Relaxed structures: In0.5625Al0.25Ga0.1875As/InAs0.25P0.75 on InP(110)

Each layer is strained to the substrate's lattice, and an alloy is one quasirandom cell.

A superlattice of the two layers (Al8As40Ga6In50P24), relaxed in r2SCAN:
128
Lattice="8.3226 0 0 0 11.77 0 0 0 33.5771" pbc="T T T"
In 4.183 0.012 1.037
In 8.302 0.018 1.014
As 2.079 4.402 1.035
In 4.186 5.936 1.014
As 2.074 10.263 1.031
As 6.245 4.356 1.059
In 8.299 5.946 1.055
As 6.25 10.191 1.129
As 4.254 7.487 3.133
In 2.06 2.955 3.21
Ga 6.252 8.893 3.23
As 0.002 1.358 3.263
As 4.157 1.397 3.278
In 6.26 2.942 3.26
As 8.213 7.402 3.264
In 2.054 8.909 3.263
As 1.975 4.605 5.236
In 4.196 5.982 5.259
Al 8.282 5.995 5.285
As 6.238 10.339 5.269
Al 4.191 11.767 5.286
Al 8.289 11.755 5.285
As 6.341 4.487 5.382
As 2.08 10.457 5.4
As 4.265 1.511 7.225
As 8.214 1.485 7.229
As 0 7.511 7.231
In 2.064 2.966 7.274
Ga 6.256 2.959 7.301
As 4.155 7.588 7.312
Al 2.064 8.906 7.307
Ga 6.253 8.893 7.301
As 6.244 4.337 9.333
As 2.071 10.251 9.333
As 2.081 4.454 9.419
In 4.202 5.975 9.378
In 8.285 5.978 9.386
As 6.254 10.152 9.431
In 4.196 11.767 9.389
In 8.289 11.767 9.384
As 4.261 7.473 11.524
As 0.001 1.372 11.604
As 4.157 1.4 11.616
In 2.063 2.97 11.567
In 6.256 2.957 11.576
As 8.208 7.394 11.616
In 2.057 8.895 11.576
Ga 6.252 8.882 11.559
Al 4.195 -0.001 13.622
As 1.973 4.604 13.607
Al 8.276 5.998 13.64
As 6.24 10.342 13.586
Al 8.286 11.762 13.618
As 6.342 4.48 13.721
In 4.199 5.979 13.652
As 2.079 10.45 13.717
As 4.277 1.51 15.564
As 8.202 1.476 15.572
In 2.063 2.935 15.62
As 8.308 7.513 15.587
Al 2.066 8.896 15.628
Ga 6.25 8.929 15.64
Ga 6.257 2.98 15.667
As 4.169 7.592 15.698
P 6.237 4.346 17.615
In 4.229 5.918 17.726
In 8.26 5.904 17.698
As 2.087 10.229 17.656
P 6.239 10.191 17.659
In 8.265 11.711 17.698
In 4.223 11.752 17.717
As 2.09 4.427 17.752
P 4.191 1.427 19.824
As 8.304 1.438 19.831
In 6.204 2.977 19.78
P 8.293 7.286 19.839
In 2.083 8.706 19.787
In 6.244 8.794 19.814
In 2.13 2.913 19.878
P 4.194 7.288 19.868
P 6.238 4.367 21.918
In 8.316 5.832 21.938
As 2.092 10.236 21.908
P 6.236 10.235 21.925
In 4.214 11.761 21.933
P 2.09 4.374 21.96
In 4.173 5.841 21.963
In 8.276 11.727 21.977
P 4.184 1.43 24.039
P 8.304 1.435 24.043
In 2.085 2.87 24.015
In 6.242 2.927 24.026
P 4.188 7.299 24.044
P 8.3 7.295 24.034
In 2.087 8.714 24.027
In 6.24 8.796 24.031
P 6.238 4.374 26.13
As 2.092 10.24 26.141
P 6.236 10.233 26.148
In 8.281 11.732 26.117
As 2.088 4.376 26.155
In 4.21 5.888 26.152
In 8.278 5.879 26.155
In 4.208 11.768 26.154
P 4.191 1.429 28.273
As 8.303 1.427 28.281
In 2.125 2.902 28.309
In 6.207 2.968 28.252
P 4.19 7.304 28.27
P 8.298 7.297 28.277
In 2.08 8.72 28.262
In 6.246 8.812 28.28
P 2.091 4.377 30.38
P 6.236 4.381 30.368
In 4.166 5.849 30.365
In 8.321 5.834 30.374
As 2.092 10.242 30.383
P 6.234 10.238 30.402
In 8.279 11.725 30.437
In 4.208 11.764 30.385
In 6.238 2.91 32.447
P 4.172 1.436 32.49
P 8.314 1.452 32.493
In 2.086 2.904 32.458
P 4.173 7.296 32.454
P 8.312 7.294 32.473
In 2.084 8.724 32.499
In 6.239 8.766 32.485
